Relaxed structures: R-3 La4Ti3O12(0001) on P63/mmc WSe2(0001)

1 cell of La4Ti3O12(0001) on 3 of WSe2(0001), with [11-20] along [1-100]; the film is strained by +3.0% and +3.0% in the plane and −1.9% along its normal. The learned potential PET-MAD placed the film on the substrate, for up to three pairs of terminations. DFT then relaxed up to 6 Å on each side of the interface, with the rest of the substrate held and the rest of the film rigid, and the same atoms of each slab alone.

The strained slab of R-3 La4Ti3O12(0001) alone (12 La, 36 O and 9 Ti atoms), relaxed in r2SCAN+rVV10:
57
Lattice="0 5.7146 0 -4.949 -2.8573 0 0 0 38.4" pbc="T T F"
O -3.375 -1.459 7.515
O -1.259 0.782 7.514
La -3.32 1.908 7.521
O -0.376 3.543 7.511
Ti -0.022 1.909 8.267
La -1.671 -0.95 9.376
O -3.761 0.319 9.598
O -1.722 2.319 9.598
O -4.473 3.081 9.599
Ti -3.321 1.907 10.731
O -2.175 0.692 11.75
O -4.934 1.523 11.757
La -0.021 1.907 11.839
O -2.84 3.501 11.753
Ti -1.672 -0.949 13.023
O -3.339 -0.547 13.8
O -0.488 0.294 13.801
O -1.185 3.12 13.801
La -3.322 1.909 14.097
La -0.024 1.908 15.769
O -2.155 0.697 16.066
O -2.856 3.523 16.064
O -0.004 4.363 16.064
Ti -1.673 -0.95 16.844
La -3.323 1.908 18.025
O -3.336 -0.585 18.132
O -0.522 0.308 18.134
O -1.157 3.139 18.132
Ti -0.022 1.906 19.198
O -3.836 -2.182 20.261
O -4.469 0.649 20.261
O -1.653 1.545 20.263
La -1.672 -0.949 20.367
Ti -3.322 1.908 21.551
O -2.835 0.262 22.33
O -2.138 3.151 22.33
O -0.039 5.167 22.328
La -0.023 1.909 22.626
La -1.674 -0.949 24.298
O -3.805 -2.16 24.595
O -4.506 0.665 24.593
O -1.653 1.505 24.593
Ti -3.323 1.907 25.373
O -2.807 0.258 26.631
La -0.023 1.908 26.553
O -2.137 3.176 26.632
O -0.038 5.152 26.643
Ti -1.671 -0.952 27.664
O -3.256 -1.36 28.803
O -1.234 0.638 28.806
O -0.513 3.594 28.803
La -3.322 1.91 29.041
Ti -0.024 1.914 30.132
O -4.601 -2.576 30.879
La -1.671 -0.939 30.875
O -3.739 0.191 30.877
O -1.618 2.411 30.881
